Relaxed crystal structures

LiHg (Fd-3m), relaxed in r2SCAN:
{"group": "Fd-3m", "origin": 2, "cell": {"a": 6.665}, "sites": [["Li", "8a", 0.125, 0.125, 0.125], ["Hg", "8b", 0.375, 0.375, 0.375]]}

VTc (Fd-3m), relaxed in r2SCAN:
{"group": "Fd-3m", "origin": 2, "cell": {"a": 6.045}, "sites": [["V", "8a", 0.125, 0.125, 0.125], ["Tc", "8b", 0.375, 0.375, 0.375]]}
